Relaxed structures: P-3m1 CaZn2As2(0001) on Fm-3m SrF2(111)

1 cell of CaZn2As2(0001) on 1 of SrF2(111), with [2-1-10] along [10-1]; the film is strained by −1.2% and −1.2% in the plane and +0.8% along its normal. The learned potential PET-MAD placed the film on the substrate, for up to three pairs of terminations. DFT then relaxed up to 6 Å on each side of the interface, with the rest of the substrate held and the rest of the film rigid, and the same atoms of each slab alone.

The interface (8 As, 4 Ca, 12 F, 6 Sr and 8 Zn atoms), relaxed in r2SCAN+rVV10:
38
Lattice="4.0827 0 0 -2.0414 3.5358 0 0 0 60.48" pbc="T T F"
F 0.004 0.002 7.181
Sr 2.043 1.178 7.997
F 0.004 2.357 8.835
F 2.043 1.18 10.473
Sr -0.002 2.357 11.313
F 0 0 12.149
F 0 2.357 13.816
Sr 0 0 14.65
F 2.041 1.179 15.483
F 0 0 17.15
Sr 2.041 1.179 17.983
F 0 2.357 18.817
F 2.041 1.179 20.483
Sr -0.001 2.357 21.312
F 0 0 22.146
F 0 2.357 23.799
Sr 4.082 0 24.634
F 2.041 1.179 25.374
Zn 2.042 1.178 27.515
As -2.041 3.535 28.051
Ca 0 2.356 29.938
As 2.042 1.177 31.748
Zn 2.042 3.535 32.529
Zn 2.041 1.177 34.34
As -2.041 3.535 35.125
Ca 0 2.356 36.944
As 2.042 1.177 38.763
Zn 2.042 3.535 39.548
Zn 2.041 1.177 41.358
As -2.041 3.535 42.143
Ca 0 2.356 43.963
As 2.042 1.177 45.782
Zn 2.042 3.535 46.567
Zn 2.041 1.177 48.377
As 2.041 3.535 49.159
Ca 0.002 2.36 50.973
As 2.039 1.178 52.923
Zn 0 0 53.318

The strained slab of P-3m1 CaZn2As2(0001) alone (8 As, 4 Ca and 8 Zn atoms), relaxed in r2SCAN+rVV10:
20
Lattice="4.0827 0 0 -2.0414 3.5358 0 0 0 40.32" pbc="T T F"
Zn 2.035 1.177 7.296
As 2.035 3.534 7.684
Ca -0.005 2.357 9.641
As 2.038 1.178 11.453
Zn 2.041 3.535 12.235
Zn 2.04 1.178 14.045
As 2.041 3.535 14.83
Ca -0.001 2.356 16.65
As 2.041 1.178 18.469
Zn 2.041 3.535 19.254
Zn 2.04 1.178 21.064
As 2.041 3.535 21.849
Ca -0.001 2.356 23.668
As 2.041 1.178 25.487
Zn 2.041 3.535 26.272
Zn 2.04 1.178 28.082
As 2.04 3.535 28.865
Ca 0.001 2.361 30.679
As 2.038 1.178 32.629
Zn -0.001 0.001 33.024
